Relaxed structures: Zn0.5625Cd0.4375Se/Zn0.3125Mg0.6875S0.3125Se0.6875 on Zn0.75Cd0.25Se(001)

Each layer is strained to the substrate's lattice, and an alloy is one quasirandom cell.

Bulk Zn0.3125Mg0.6875S0.3125Se0.6875, strained in its (001) plane (11 Mg, 5 S, 11 Se and 5 Zn atoms), relaxed in r2SCAN+rVV10:
32
Lattice="8.1515 0 0 0 8.1515 0 0 0 11.4788" pbc="T T T"
Mg 8.121 4.049 0.591
Zn 8.051 0.016 0.651
Mg 4.107 4.127 0.652
Mg 4.171 8.12 0.693
Se 1.966 8.143 2.012
S 6.184 0.046 2.104
Se 2.022 4.089 2.097
Se 6.133 4.026 2.187
Zn 6.128 1.943 3.518
Mg 6.142 6.202 3.548
Mg 2.016 2.01 3.557
Mg 2.014 6.144 3.607
Se 4.146 1.987 4.991
Se 8.077 1.99 5.017
Se 4.105 6.157 5.079
Se 8.126 6.151 5.11
Zn 4.107 0.029 6.465
Zn 8.13 0.023 6.469
Mg 4.162 4.046 6.549
Mg 8.068 4.047 6.545
Se 2.038 8.148 7.819
Se 6.124 0.05 7.889
S 6.131 4.022 8.025
Se 2.025 4.094 7.967
Zn 6.179 2.053 9.321
Mg 1.955 1.993 9.378
Mg 6.135 6.087 9.363
Mg 2.028 6.171 9.454
Se 4.147 2.03 10.693
S 8.062 1.955 10.747
S 4.116 6.136 10.751
S 8.115 6.187 10.811

A superlattice of the two layers (11 Cd, 17 Mg, 6 S, 42 Se and 20 Zn atoms), relaxed in r2SCAN:
96
Lattice="8.1515 0 0 0 8.1515 0 0 0 35.0896" pbc="T T T"
Zn 0.01 0.029 0.695
Zn 4.062 0.031 0.66
Cd 4.067 4.039 0.674
Zn 8.15 4.029 0.735
Se 6.099 0.009 2.008
Se 2.048 0.104 2.073
Se 1.943 3.955 2.233
Se 6.202 4.077 2.184
Zn 2.019 1.966 3.665
Cd 6.112 1.976 3.734
Cd 2.025 6.163 3.67
Cd 6.119 6.188 3.722
Se 0.126 1.908 5.207
Se 3.934 1.924 5.194
Se 0.012 6.221 5.348
Se 4.057 6.221 5.335
Zn 0.037 0.036 6.77
Zn 4.02 0.042 6.769
Cd 0.049 4.02 6.756
Cd 4.022 4.028 6.761
Se 6.115 0.122 8.086
Se 2.018 0.007 8.223
Se 6.113 3.964 8.325
Se 2.033 4.081 8.46
Zn 2.017 1.977 9.702
Zn 6.136 1.968 9.695
Zn 2.015 6.187 9.706
Cd 6.144 6.192 9.703
Se 4.073 1.908 11.029
Se 0.004 2.005 11.116
Se 0.122 6.127 11.247
Se 3.96 6.234 11.156
Zn 0.051 4.026 12.541
Zn 0.037 0.033 12.581
Zn 4.027 0.04 12.588
Cd 4.015 4.029 12.569
Se 6.11 0.01 13.868
Se 2.029 0.118 14.024
Se 6.231 4.076 13.958
Se 1.908 3.956 14.14
Cd 6.151 6.153 15.541
Zn 1.992 1.991 15.598
Cd 6.131 2.011 15.56
Cd 1.995 6.155 15.585
Se 3.969 2.035 17.036
Se 0.079 1.955 17.139
Se 4.098 6.129 17.159
Se 8.122 6.188 17.268
Mg 4.141 0.049 18.62
Mg 0.006 4.034 18.614
Mg 4.07 4.045 18.583
Zn 8.108 0.038 18.671
S 6.166 0.084 20.024
Se 2.008 8.149 20.028
Se 6.104 4.002 20.108
Se 2.048 4.078 20.105
Mg 6.126 6.212 21.433
Zn 6.13 1.947 21.47
Mg 2.037 2.01 21.551
Mg 2.043 6.14 21.572
Se 4.163 1.988 22.953
Se 8.077 1.993 22.963
Se 4.133 6.15 23.017
Se 8.11 6.15 23.007
Zn 4.11 0.018 24.398
Zn 8.126 0.009 24.388
Mg 4.172 4.047 24.482
Mg 8.065 4.062 24.459
Se 2.035 8.145 25.734
Se 6.126 0.044 25.809
S 6.136 4.033 25.937
Se 2.027 4.096 25.869
Zn 6.176 2.057 27.209
Mg 1.963 1.998 27.275
Mg 6.121 6.09 27.265
Mg 2.03 6.168 27.346
Se 4.151 2.023 28.59
S 8.062 1.97 28.618
S 4.112 6.137 28.649
S 8.111 6.184 28.675
Mg 8.106 4.06 29.93
Zn 8.051 0.02 29.963
Mg 4.115 4.123 30.008
Mg 4.19 8.116 30.066
Se 1.953 8.149 31.319
Se 2.011 4.085 31.405
S 6.22 0.038 31.452
Se 6.14 4.042 31.532
Mg 1.995 2.013 32.846
Zn 6.171 1.954 32.835
Mg 1.983 6.144 32.875
Mg 6.187 6.202 32.903
Se 4.137 1.918 34.207
Se 4.066 6.226 34.3
Se 8.1 2.037 34.367
Se 0.027 6.098 34.483
